Relaxed structures: Pbcn MgTe2O5(110) on Imma Zn2SnO4(001) [spinel (100)]

1 cell of MgTe2O5(110) on 2 of Zn2SnO4(001), with [001] along [100]; the film is strained by +0.8% and −2.7% in the plane and +0.5% along its normal. The learned potential PET-MAD placed the film on the substrate, for up to three pairs of terminations. DFT then relaxed up to 6 Å on each side of the interface, with the rest of the substrate held and the rest of the film rigid, and the same atoms of each slab alone.

The interface (16 Mg, 176 O, 24 Sn, 32 Te and 48 Zn atoms), relaxed in r2SCAN+rVV10:
296
Lattice="5.9844 0 0 0 12.4719 0 0 0 64" pbc="T T F"
O 1.336 4.676 7.334
O 4.644 4.676 7.33
O 1.336 10.912 7.334
O 4.644 10.912 7.33
O 1.316 1.557 7.396
O 4.663 1.557 7.395
O 1.316 7.793 7.396
O 4.663 7.793 7.395
Sn 5.982 3.121 7.543
Sn 5.983 6.23 7.542
Sn 5.982 9.357 7.543
Sn 5.983 12.466 7.542
Zn 2.992 4.674 8.511
Zn 2.992 10.91 8.511
O 5.979 0.104 9.549
Zn 1.52 1.557 9.542
Zn 4.455 1.558 9.537
O 5.981 3.012 9.55
O 5.979 6.34 9.549
Zn 1.52 7.793 9.542
Zn 4.455 7.794 9.537
O 5.981 9.248 9.55
O 2.989 0.082 9.664
O 2.988 3.032 9.665
O 2.989 6.318 9.664
O 2.988 9.268 9.665
Zn -0.001 4.676 10.575
Zn -0.001 10.912 10.575
Sn 2.992 -0.001 11.715
O 1.601 1.558 11.71
O 4.383 1.558 11.711
Sn 2.993 3.117 11.715
Sn 2.992 6.235 11.715
O 1.601 7.794 11.71
O 4.383 7.794 11.711
Sn 2.993 9.353 11.715
O 1.602 4.675 11.755
O 4.38 4.677 11.755
O 1.602 10.911 11.755
O 4.38 10.912 11.755
Zn 0 1.559 12.939
Zn 0 7.795 12.939
O 2.992 3.224 13.755
O 2.992 6.13 13.755
O 2.992 9.46 13.755
O 2.992 12.366 13.755
Zn 1.496 4.677 13.882
Zn 4.488 4.677 13.882
Zn 1.496 10.913 13.882
Zn 4.488 10.913 13.882
O 0 3.224 14.009
O 0 6.13 14.009
O 0 9.46 14.009
O 0 12.366 14.009
Zn 2.992 1.559 14.825
Zn 2.992 7.795 14.825
Sn 0 0 16.047
Sn 0 3.118 16.047
O 1.399 4.677 16.041
O 4.585 4.677 16.041
Sn 0 6.236 16.047
Sn 0 9.354 16.047
O 1.399 10.913 16.041
O 4.585 10.913 16.041
O 1.399 1.559 16.052
O 4.585 1.559 16.052
O 1.399 7.795 16.052
O 4.585 7.795 16.052
Zn 2.992 4.677 17.269
Zn 2.992 10.913 17.269
O 0 0.106 18.085
O 0 3.013 18.085
O 0 6.341 18.085
O 0 9.248 18.085
Zn 1.496 1.559 18.212
Zn 4.488 1.559 18.212
Zn 1.496 7.795 18.212
Zn 4.488 7.795 18.212
O 2.992 0.106 18.338
O 2.992 3.013 18.338
O 2.992 6.341 18.338
O 2.992 9.248 18.338
Zn 0 4.677 19.155
Zn 0 10.913 19.155
Sn 2.992 0 20.377
O 1.593 1.559 20.371
O 4.391 1.559 20.371
Sn 2.992 3.118 20.377
O 1.593 4.677 20.382
O 4.391 4.677 20.382
Sn 2.992 6.236 20.377
O 1.593 7.795 20.371
O 4.391 7.795 20.371
Sn 2.992 9.354 20.377
O 1.593 10.913 20.382
O 4.391 10.913 20.382
Zn 0 1.559 21.598
Zn 0 7.795 21.598
O 2.992 3.224 22.415
O 2.992 6.13 22.415
O 2.992 9.46 22.415
O 2.992 12.366 22.415
Zn 1.496 4.677 22.541
Zn 4.488 4.677 22.541
Zn 1.496 10.913 22.541
Zn 4.488 10.913 22.541
O 0 3.224 22.668
O 0 6.13 22.668
O 0 9.46 22.668
O 0 12.366 22.668
Zn 2.992 1.559 23.484
Zn 2.992 7.795 23.484
Sn 0 0 24.706
O 1.399 1.559 24.712
O 4.585 1.559 24.712
Sn 0 3.118 24.706
O 1.399 4.677 24.701
O 4.585 4.677 24.701
Sn 0 6.236 24.706
O 1.399 7.795 24.712
O 4.585 7.795 24.712
Sn 0 9.354 24.706
O 1.399 10.913 24.701
O 4.585 10.913 24.701
Zn 2.992 4.677 25.928
Zn 2.992 10.913 25.928
O 0.001 0.105 26.737
O 0.005 3.011 26.738
O -0.001 6.351 26.741
O 5.978 9.241 26.739
Zn 1.504 1.536 26.846
Zn 4.484 1.563 26.854
Zn 1.498 7.797 26.873
Zn 4.469 7.805 26.875
O 2.999 0.102 26.978
O 2.972 3.021 26.967
O 2.981 6.334 27.022
O 2.97 9.245 27.022
Zn 0.04 4.682 27.763
Zn 0.008 10.908 27.799
O 1.62 1.549 28.98
O 4.37 1.59 28.971
Sn 2.954 3.115 28.992
O 4.39 4.672 28.956
O 4.375 7.792 29.033
O 1.596 10.932 29.038
O 4.376 10.89 28.976
Sn 3.025 12.466 29.017
O 1.596 4.686 29.085
Sn 2.993 6.248 29.067
O 1.583 7.785 29.055
Sn 2.96 9.359 29.073
Zn 0.027 1.494 30.18
Zn 5.961 7.821 30.26
Zn 4.805 4.418 30.873
O 3.169 3.247 31.063
O 3.01 6.172 31.109
O 3.071 9.507 31.113
Zn 4.6 10.899 31.092
Zn 1.283 11.12 31.142
O 2.987 12.367 31.061
O 5.777 12.417 31.215
O 0.193 3.116 31.269
Zn 1.621 4.694 31.282
O 0.032 9.444 31.27
O 5.875 6.051 31.374
Zn 3.467 1.557 32.017
Zn 3.32 7.86 32.11
Mg 0.527 2.665 33.136
Mg 0.432 9.078 33.138
O 1.11 4.795 33.21
O 1.072 10.974 33.174
O 1.89 1.261 33.294
Te 5.403 5.802 33.346
O 5.013 7.65 33.265
O 4.693 2.062 33.783
O 2.136 8.184 33.79
Te 2.232 12.08 34.108
O 0.043 9.408 35.123
O 0.744 3.16 35.16
O 0.266 6.053 35.226
Te 1.765 4.744 35.459
Te 5.207 11.001 35.55
O 0.936 12.141 35.545
Te 4.861 2.11 35.685
Te 2.166 8.341 35.675
O 3.253 0.874 35.925
O 3.593 7.058 35.946
O 3.182 9.916 35.948
O 3.925 3.621 36.162
O 1.626 4.634 37.334
Te 4.998 7.378 37.345
Te 1.913 1.184 37.398
O 5.275 10.852 37.388
Mg 3.467 4.144 38.231
O 4.681 5.748 38.151
O 2.271 11.998 38.163
Mg 3.482 10.399 38.319
O 3.085 2.147 38.497
O 3.888 8.386 38.504
O 0.088 0.774 38.778
O 0.894 7.009 38.778
Mg 0.495 5.017 38.996
Mg 0.487 11.255 38.996
O 5.239 3.454 39.159
O 1.726 9.689 39.156
Te 4.965 1.774 39.909
O 2.292 4.55 39.933
Te 1.997 8.011 39.912
O 4.676 10.789 39.934
O 0.046 5.437 41.06
O 0.942 11.666 41.061
O 0.408 2.088 41.282
O 0.569 8.327 41.28
Te 1.894 0.754 41.498
Te 5.068 6.989 41.499
Te 2.082 4.441 41.77
Te 4.888 10.678 41.772
O 3.57 3.111 41.987
O 3.398 9.347 41.985
O 3.039 5.999 42.206
O 3.93 12.235 42.208
O 1.684 0.648 43.336
O 5.281 6.886 43.337
Te 4.994 3.429 43.363
Te 1.974 9.663 43.36
O 4.719 1.748 44.112
O 2.247 7.984 44.113
Mg 3.483 0.184 44.275
Mg 3.485 6.421 44.277
O 3.888 4.429 44.495
O 3.085 10.662 44.489
O 0.894 3.052 44.769
O 0.088 9.289 44.77
Mg 0.495 1.06 44.987
Mg 0.487 7.297 44.987
O 1.726 5.732 45.147
O 5.239 11.969 45.151
O 2.292 0.593 45.924
Te 1.997 4.054 45.903
O 4.676 6.832 45.926
Te 4.965 10.288 45.901
O 0.046 1.48 47.052
O 0.942 7.709 47.053
O 0.569 4.37 47.272
O 0.408 10.603 47.273
Te 5.068 3.032 47.491
Te 1.894 9.269 47.49
Te 2.082 0.484 47.761
Te 4.888 6.721 47.763
O 3.398 5.39 47.977
O 3.57 11.625 47.978
O 3.039 2.042 48.197
O 3.93 8.278 48.199
O 5.281 2.928 49.328
O 1.684 9.163 49.328
Te 1.974 5.706 49.351
Te 4.994 11.944 49.354
O 2.247 4.027 50.105
O 4.719 10.263 50.103
Mg 3.485 2.464 50.268
Mg 3.483 8.698 50.267
O 3.888 0.472 50.486
O 3.085 6.705 50.48
O 0.088 5.332 50.761
O 0.894 11.566 50.761
Mg 0.487 3.34 50.978
Mg 0.495 9.575 50.978
O 1.688 1.738 51.065
O 5.278 7.973 51.065
Te 1.993 0.115 51.91
O 4.647 2.828 51.95
Te 4.967 6.35 51.907
O 2.32 9.06 51.951
O 0.867 3.757 53
O 0.12 9.996 52.998
O 0.536 0.393 53.25
O 0.434 6.626 53.256
Te 1.873 5.292 53.445
Te 5.088 11.523 53.446
Te 4.971 2.769 53.788
Te 1.994 9.004 53.789
O 3.264 1.619 54.119
O 3.709 7.866 54.123
O 4.169 4.402 54.228
O 2.789 10.642 54.228
O 1.703 5.185 55.274
O 5.262 11.415 55.274
Te 2.251 1.749 55.808
Te 4.711 7.988 55.818
Mg 3.463 4.793 56.056
Mg 3.499 11.03 56.056
O 2.748 0.197 56.653
O 3.383 2.956 56.657
O 4.211 6.432 56.656
O 3.574 9.193 56.66

The strained slab of Pbcn MgTe2O5(110) alone (16 Mg, 80 O and 32 Te atoms), relaxed in r2SCAN+rVV10:
128
Lattice="5.9844 0 0 0 12.4719 0 0 0 38.4" pbc="T T F"
O 1.196 1.036 7.196
O 0.34 4.527 7.186
O 5.747 7.272 7.199
O 0.62 10.761 7.186
Mg 0.443 2.683 7.771
Mg 0.521 8.918 7.772
Te 5.22 5.737 8.037
Te 1.725 11.973 8.034
O 4.678 2.289 8.578
O 2.271 8.525 8.579
O 1.182 3.083 9.593
O 5.766 9.318 9.594
O 0.248 5.846 9.712
O 0.716 12.083 9.71
Te 1.962 4.711 10.042
Te 4.985 10.946 10.042
Te 4.847 2.199 10.399
Te 2.102 8.435 10.4
O 3.433 0.855 10.591
O 3.515 7.091 10.596
O 3.835 3.724 10.83
O 3.116 9.96 10.831
Te 1.981 1.123 11.926
O 1.632 4.65 11.873
Te 4.969 7.361 11.93
O 5.316 10.889 11.873
O 4.661 5.748 12.773
O 2.288 11.983 12.771
Mg 3.449 4.156 12.87
Mg 3.501 10.392 12.872
O 3.076 2.144 13.065
O 3.879 8.383 13.072
O 0.079 0.771 13.346
O 0.885 7.006 13.346
Mg 0.486 5.014 13.564
Mg 0.478 11.251 13.564
O 5.23 3.451 13.727
O 1.717 9.685 13.724
Te 4.955 1.77 14.477
O 2.283 4.547 14.501
Te 1.988 8.008 14.48
O 4.667 10.786 14.502
O 0.037 5.434 15.628
O 0.933 11.663 15.629
O 0.399 2.085 15.85
O 0.56 8.324 15.848
Te 1.885 0.751 16.067
Te 5.059 6.986 16.067
Te 2.073 4.438 16.338
Te 4.878 10.675 16.34
O 3.561 3.107 16.555
O 3.389 9.344 16.553
O 3.03 5.995 16.774
O 3.921 12.232 16.776
O 1.675 0.645 17.904
Te 4.984 3.426 17.931
O 5.272 6.882 17.905
Te 1.965 9.66 17.928
O 4.71 1.745 18.68
O 2.238 7.981 18.681
Mg 3.474 0.18 18.843
Mg 3.476 6.418 18.845
O 3.879 4.426 19.063
O 3.076 10.659 19.057
O 0.885 3.048 19.337
O 0.079 9.286 19.338
Mg 0.486 1.057 19.555
Mg 0.478 7.294 19.555
O 1.717 5.728 19.715
O 5.23 11.966 19.719
O 2.283 0.59 20.492
Te 1.988 4.05 20.471
O 4.667 6.829 20.494
Te 4.955 10.285 20.469
O 0.037 1.477 21.62
O 0.933 7.705 21.621
O 0.56 4.367 21.84
O 0.399 10.599 21.841
Te 5.059 3.029 22.059
Te 1.885 9.266 22.058
Te 2.073 0.48 22.33
Te 4.878 6.718 22.331
O 3.389 5.386 22.545
O 3.561 11.622 22.547
O 3.03 2.038 22.766
O 3.921 8.275 22.767
O 5.272 2.925 23.896
Te 1.965 5.703 23.919
O 1.675 9.159 23.896
Te 4.984 11.941 23.922
O 2.238 4.024 24.673
O 4.71 10.259 24.671
Mg 3.476 2.461 24.836
Mg 3.474 8.695 24.835
O 3.076 6.702 25.048
O 3.879 0.468 25.054
O 0.079 5.329 25.329
O 0.885 11.563 25.329
Mg 0.478 3.337 25.547
Mg 0.486 9.571 25.547
O 1.679 1.734 25.633
O 5.269 7.97 25.633
Te 1.984 0.112 26.478
O 4.638 2.825 26.518
Te 4.958 6.347 26.475
O 2.311 9.057 26.519
O 0.857 3.754 27.568
O 0.111 9.993 27.566
O 0.527 0.39 27.818
O 0.424 6.622 27.824
Te 1.864 5.289 28.013
Te 5.079 11.52 28.014
Te 4.962 2.765 28.356
Te 1.985 9.001 28.358
O 3.255 1.616 28.687
O 3.7 7.862 28.692
O 4.16 4.399 28.796
O 2.78 10.639 28.796
O 1.694 5.181 29.842
O 5.253 11.412 29.842
Te 2.242 1.746 30.376
Te 4.702 7.984 30.386
Mg 3.454 4.79 30.624
Mg 3.49 11.027 30.624
O 2.739 0.193 31.221
O 3.373 2.953 31.225
O 4.202 6.429 31.224
O 3.565 9.19 31.228

The interface (16 Mg, 176 O, 24 Sn, 32 Te and 48 Zn atoms), relaxed in r2SCAN+rVV10:
296
Lattice="5.9844 0 0 0 12.4719 0 0 0 64" pbc="T T F"
Zn 2.978 4.676 6.872
Zn 2.978 10.912 6.872
O 5.98 0.123 7.121
O 5.983 2.992 7.122
O 5.98 6.359 7.121
O 5.983 9.228 7.122
O 2.989 0.202 7.311
Zn 1.309 1.557 7.264
Zn 4.669 1.558 7.257
O 2.989 2.913 7.309
O 2.989 6.438 7.311
Zn 1.309 7.793 7.264
Zn 4.669 7.794 7.257
O 2.989 9.149 7.309
Zn 5.981 4.676 7.987
Zn 5.981 10.912 7.987
O 1.63 4.675 9.347
O 4.353 4.677 9.35
O 1.63 10.911 9.347
O 4.353 10.913 9.35
Sn 2.992 0.018 9.421
O 1.607 1.558 9.423
O 4.376 1.558 9.424
Sn 2.992 3.098 9.42
Sn 2.992 6.254 9.421
O 1.607 7.794 9.423
O 4.376 7.794 9.424
Sn 2.992 9.334 9.42
Zn 0.001 1.558 10.621
Zn 0.001 7.794 10.621
O 2.992 3.232 11.453
Zn 1.496 4.677 11.547
Zn 4.488 4.677 11.547
O 2.992 6.123 11.453
O 2.992 9.468 11.453
Zn 1.496 10.913 11.547
Zn 4.488 10.913 11.547
O 2.992 12.359 11.453
O 0 3.224 11.674
O 0 6.13 11.674
O 0 9.46 11.674
O 0 12.366 11.674
Zn 2.992 1.559 12.491
Zn 2.992 7.795 12.491
Sn 0 0 13.712
O 1.399 1.559 13.718
O 4.585 1.559 13.718
Sn 0 3.118 13.712
O 1.399 4.677 13.707
O 4.585 4.677 13.707
Sn 0 6.236 13.712
O 1.399 7.795 13.718
O 4.585 7.795 13.718
Sn 0 9.354 13.712
O 1.399 10.913 13.707
O 4.585 10.913 13.707
Zn 2.992 4.677 14.934
Zn 2.992 10.913 14.934
O 0 0.106 15.751
O 0 3.013 15.751
O 0 6.341 15.751
O 0 9.248 15.751
Zn 1.496 1.559 15.877
Zn 4.488 1.559 15.877
Zn 1.496 7.795 15.877
Zn 4.488 7.795 15.877
O 2.992 0.106 16.004
O 2.992 3.013 16.004
O 2.992 6.341 16.004
O 2.992 9.248 16.004
Zn 0 4.677 16.82
Zn 0 10.913 16.82
Sn 2.992 0 18.042
O 1.593 1.559 18.037
O 4.391 1.559 18.037
Sn 2.992 3.118 18.042
O 1.593 4.677 18.048
O 4.391 4.677 18.048
Sn 2.992 6.236 18.042
O 1.593 7.795 18.037
O 4.391 7.795 18.037
Sn 2.992 9.354 18.042
O 1.593 10.913 18.048
O 4.391 10.913 18.048
Zn 0 1.559 19.264
Zn 0 7.795 19.264
O 2.992 3.224 20.08
O 2.992 6.13 20.08
O 2.992 9.46 20.08
O 2.992 12.366 20.08
Zn 1.496 4.677 20.207
Zn 4.488 4.677 20.207
Zn 1.496 10.913 20.207
Zn 4.488 10.913 20.207
O 0 3.224 20.334
O 0 6.13 20.334
O 0 9.46 20.334
O 0 12.366 20.334
Zn 2.992 1.559 21.15
Zn 2.992 7.795 21.15
Sn 0 0 22.372
O 1.399 1.559 22.378
O 4.585 1.559 22.378
Sn 0 3.118 22.372
O 1.399 4.677 22.366
O 4.585 4.677 22.366
Sn 0 6.236 22.372
O 1.399 7.795 22.378
O 4.585 7.795 22.378
Sn 0 9.354 22.372
O 1.399 10.913 22.366
O 4.585 10.913 22.366
Zn 2.992 4.677 23.594
Zn 2.992 10.913 23.594
O 0 0.106 24.41
O 0 3.013 24.41
O 0 6.341 24.41
O 0 9.248 24.41
Zn 1.496 1.559 24.537
Zn 4.488 1.559 24.537
Zn 1.496 7.795 24.537
Zn 4.488 7.795 24.537
O 2.992 0.106 24.664
O 2.992 3.013 24.664
O 2.992 6.341 24.664
O 2.992 9.248 24.664
Zn 0 4.677 25.48
Zn 0 10.913 25.48
Sn 3.001 0.001 26.697
O 1.603 1.559 26.679
O 4.392 1.558 26.684
Sn 2.986 3.117 26.699
O 1.597 4.677 26.716
O 4.385 4.677 26.685
Sn 2.985 6.237 26.697
O 1.594 7.794 26.685
O 4.383 7.795 26.678
Sn 2.999 9.353 26.7
O 1.601 10.913 26.687
O 4.389 10.914 26.715
Zn 0.009 1.548 27.885
Zn 5.976 7.785 27.885
O 3.049 3.224 28.74
O 3.02 6.139 28.732
O 2.941 9.46 28.74
O 2.97 12.376 28.733
Zn 4.54 4.659 28.781
Zn 1.45 10.894 28.786
O 0.031 3.225 28.928
Zn 1.569 4.699 28.908
O 5.957 9.463 28.927
Zn 4.421 10.935 28.908
O 5.926 6.122 28.954
O 0.063 12.359 28.956
Zn 3.06 1.557 29.853
Zn 2.933 7.793 29.854
Sn 0.13 3.088 30.946
O 1.401 4.709 30.942
Sn 5.861 9.323 30.945
O 4.588 10.945 30.945
Sn 5.958 0.003 30.983
O 4.694 1.591 30.99
Sn 0.033 6.242 30.981
O 1.299 7.828 30.986
O 1.468 1.506 31.109
O 4.525 7.743 31.105
O 4.821 4.612 31.449
O 1.177 10.845 31.438
O 0.365 2.988 33.131
O 5.641 9.227 33.133
O 0.173 0.216 33.168
O 5.839 6.46 33.169
Mg 5.291 4.575 33.443
Mg 0.734 10.804 33.441
Te 1.296 1.567 33.851
Te 4.725 7.807 33.873
O 3.822 3.938 34.483
O 2.208 10.171 34.478
O 0.312 4.876 35.386
O 5.727 11.108 35.389
O 0.344 1.463 35.54
O 5.701 7.704 35.546
Te 4.713 0.126 35.86
Te 1.33 6.361 35.861
Te 4.281 3.865 36.259
Te 1.759 10.101 36.258
O 2.933 2.449 36.508
O 3.112 8.689 36.506
O 3.237 5.361 36.715
O 2.806 11.595 36.713
O 4.977 0.1 37.699
O 1.066 6.333 37.7
Te 1.504 2.784 37.826
Te 4.542 9.024 37.829
O 1.822 1.171 38.666
Mg 2.979 5.828 38.729
O 4.222 7.408 38.665
Mg 3.066 12.063 38.73
O 2.623 3.806 38.946
O 3.426 10.045 38.953
O 5.611 2.433 39.227
O 0.432 8.668 39.227
Mg 0.025 0.441 39.445
Mg 0.033 6.676 39.445
O 4.778 5.113 39.608
O 1.265 11.348 39.605
Te 4.503 3.432 40.358
O 1.83 6.209 40.382
Te 1.535 9.67 40.361
O 4.214 12.448 40.383
O 0.48 0.853 41.51
O 5.569 7.096 41.509
O 5.93 3.747 41.731
O 0.107 9.986 41.73
Te 1.432 2.413 41.948
Te 4.606 8.648 41.948
Te 1.62 6.1 42.219
Te 4.426 12.337 42.221
O 3.108 4.769 42.436
O 2.936 11.006 42.434
O 3.468 1.422 42.657
O 2.578 7.657 42.655
O 1.222 2.307 43.785
Te 4.532 5.088 43.812
O 4.82 8.544 43.786
Te 1.512 11.322 43.809
O 4.258 3.407 44.561
O 1.785 9.643 44.562
Mg 3.021 1.842 44.724
Mg 3.023 8.08 44.726
O 3.426 6.088 44.944
O 2.623 12.321 44.938
O 0.432 4.71 45.218
O 5.611 10.948 45.219
Mg 0.033 2.719 45.436
Mg 0.025 8.956 45.436
O 4.778 1.156 45.6
O 1.265 7.39 45.596
Te 4.503 11.947 46.35
O 1.83 2.252 46.373
Te 1.535 5.712 46.352
O 4.214 8.491 46.375
O 5.569 3.139 47.501
O 0.48 9.368 47.502
O 0.107 6.029 47.721
O 5.93 12.261 47.722
Te 4.606 4.691 47.94
Te 1.432 10.928 47.939
Te 1.62 2.143 48.211
Te 4.426 8.38 48.212
O 3.108 0.812 48.428
O 2.936 7.048 48.426
O 2.578 3.7 48.647
O 3.468 9.937 48.648
Te 4.532 1.131 49.803
O 4.82 4.587 49.778
Te 1.512 7.365 49.8
O 1.222 10.821 49.777
O 1.785 5.686 50.554
O 4.258 11.921 50.552
Mg 3.023 4.123 50.717
Mg 3.021 10.357 50.716
O 3.426 2.131 50.935
O 2.623 8.364 50.929
O 0.432 0.753 51.21
O 5.611 6.991 51.21
Mg 0.025 4.999 51.428
Mg 0.033 11.233 51.428
O 1.226 3.396 51.514
O 4.816 9.632 51.514
Te 1.531 1.774 52.359
O 4.185 4.487 52.399
Te 4.505 8.009 52.356
O 1.858 10.719 52.4
O 0.405 5.416 53.449
O 5.643 11.655 53.447
O 0.074 2.052 53.699
O 5.956 8.284 53.705
Te 4.626 0.71 53.895
Te 1.411 6.951 53.894
Te 4.509 4.428 54.237
Te 1.533 10.663 54.239
O 2.802 3.278 54.568
O 3.248 9.524 54.573
O 3.707 6.061 54.677
O 2.327 12.301 54.677
O 4.8 0.602 55.724
O 1.241 6.843 55.723
Te 1.789 3.408 56.257
Te 4.249 9.646 56.267
Mg 3.037 0.217 56.505
Mg 3.001 6.452 56.505
O 2.286 1.855 57.102
O 2.921 4.615 57.106
O 3.749 8.091 57.105
O 3.112 10.852 57.109
